Relaxed structures from a DFT study of the aqueous equilibrium [PO2(OH)2]⁻ ⇌ [PO3(OH)]²⁻ + H⁺

They can include metastable forms and fragments. Learned potentials proposed many of the starting structures.

A dissolved species (1 H, 4 O and 1 P atoms, charge -2, singlet), relaxed in B3LYP-D4 in a continuum of water:
6
pbc="F F F"
P 0.172 0.272 -0.311
O -0.461 1.547 0.239
O 1.631 0.103 0.104
O -0.087 0.033 -1.792
O -0.658 -0.995 0.396
H -0.597 -0.96 1.364

A dissolved species with 12 outer waters (25 H, 16 O and 1 P atoms, charge -2, singlet), relaxed in B3LYP-D4 in a continuum of water:
42
pbc="F F F"
P -0.757 0.03 -0.578
O -1.619 1.115 0.081
O 0.697 0.107 -0.089
O -0.869 0.004 -2.092
O -1.348 -1.402 -0.088
H -1.345 -1.499 0.911
O 1.294 1.498 3.191
H 1.471 1.955 2.334
H 1.541 0.571 3.014
O -1.167 -1.581 2.58
H -0.181 -1.587 2.541
H -1.374 -0.637 2.786
O -1.526 2.492 -3.097
H -1.203 1.604 -2.804
H -2.38 2.558 -2.623
O 1.528 -1.209 2.082
H 1.215 -0.71 1.278
H 2.008 -1.97 1.696
O -3.73 2.123 -1.284
H -4.011 2.902 -0.782
H -2.999 1.723 -0.742
O 0.059 -3.698 -0.913
H -0.451 -2.926 -0.585
H 0.929 -3.621 -0.464
O 0.536 -2.079 -3.208
H 0.006 -1.311 -2.872
H 0.377 -2.771 -2.529
O -1.486 1.172 2.805
H -0.536 1.347 2.994
H -1.548 1.21 1.817
O -0.685 3.631 -0.414
H -0.739 3.585 -1.387
H -1.047 2.747 -0.153
O 1.698 2.498 0.623
H 0.986 3.088 0.296
H 1.385 1.608 0.313
O 2.568 -3.147 0.29
H 3.336 -3.736 0.259
H 2.726 -2.45 -0.402
O 2.62 -1.126 -1.527
H 2.072 -1.493 -2.256
H 1.948 -0.615 -1.003

A dissolved species with 12 outer waters (25 H, 16 O and 1 P atoms, charge -2, singlet), relaxed in B3LYP-D4 in a continuum of water:
42
pbc="F F F"
P 0.044 -0.698 0.162
O 0.05 0.623 0.939
O 1.469 -1.239 -0.01
O -0.703 -0.601 -1.169
O -0.802 -1.777 1.008
H -0.431 -1.946 1.922
O 0.259 -2.069 3.462
H 1.198 -2.024 3.161
H 0.028 -1.136 3.691
O -3.213 0.914 3.185
H -2.989 1.31 2.303
H -3.616 0.058 2.98
O -0.184 2.862 -2.67
H -0.061 3.51 -3.379
H 0.236 2.02 -2.991
O -0.424 0.6 3.628
H -0.186 0.644 2.668
H -1.404 0.672 3.616
O -1.007 -2.798 -2.687
H -0.952 -1.996 -2.1
H -1.606 -3.404 -2.226
O 3.004 0.638 -1.315
H 2.572 1.45 -0.965
H 2.538 -0.083 -0.824
O 1.352 2.699 -0.276
H 0.82 2.881 -1.079
H 0.859 1.975 0.186
O 2.75 -1.914 2.245
H 2.32 -1.633 1.39
H 3.276 -1.15 2.526
O -2.45 1.394 -1.782
H -1.865 0.627 -1.548
H -1.818 2.038 -2.163
O -2.237 2.078 0.927
H -2.521 1.932 -0.003
H -1.383 1.574 0.96
O 0.874 0.411 -3.179
H 1.728 0.483 -2.696
H 0.283 -0.006 -2.505
O 1.715 -3.207 -1.91
H 1.675 -2.511 -1.21
H 0.804 -3.2 -2.271

A dissolved species with 12 outer waters (25 H, 16 O and 1 P atoms, charge -2, singlet), relaxed in B3LYP-D4 in a continuum of water:
42
pbc="F F F"
P 0.1 -0.262 0.249
O -0.333 0.92 1.129
O 1.6 -0.522 0.331
O -0.414 -0.122 -1.187
O -0.669 -1.574 0.797
H -0.506 -1.737 1.765
O -3.137 -0.016 -1.267
H -2.145 -0.049 -1.284
H -3.37 0.731 -1.838
O -0.029 0.828 3.782
H 0.849 1.166 4.012
H -0.092 0.917 2.791
O -0.765 3.426 0.264
H -0.603 2.503 0.599
H -1.694 3.604 0.473
O 2.506 -1.5 -3.864
H 1.57 -1.707 -3.605
H 2.428 -0.914 -4.631
O 2.465 -2.108 2.321
H 2.177 -1.539 1.554
H 2.689 -2.965 1.929
O 2.423 2.58 -2.614
H 1.443 2.536 -2.519
H 2.739 1.71 -2.275
O -0.351 2.362 -2.297
H -0.545 2.886 -1.488
H -0.368 1.433 -1.954
O -3.055 0.742 1.461
H -3.264 0.471 0.54
H -2.075 0.869 1.42
O 3.28 0.097 -1.693
H 2.65 -0.139 -0.964
H 3.034 -0.488 -2.446
O -0.003 -2.063 -2.966
H -0.179 -1.344 -2.295
H -0.709 -1.974 -3.623
O -3.116 -1.41 3.236
H -3.099 -0.669 2.583
H -2.193 -1.706 3.291
O -0.068 -1.907 3.431
H -0.031 -0.953 3.688
H 0.86 -2.112 3.163
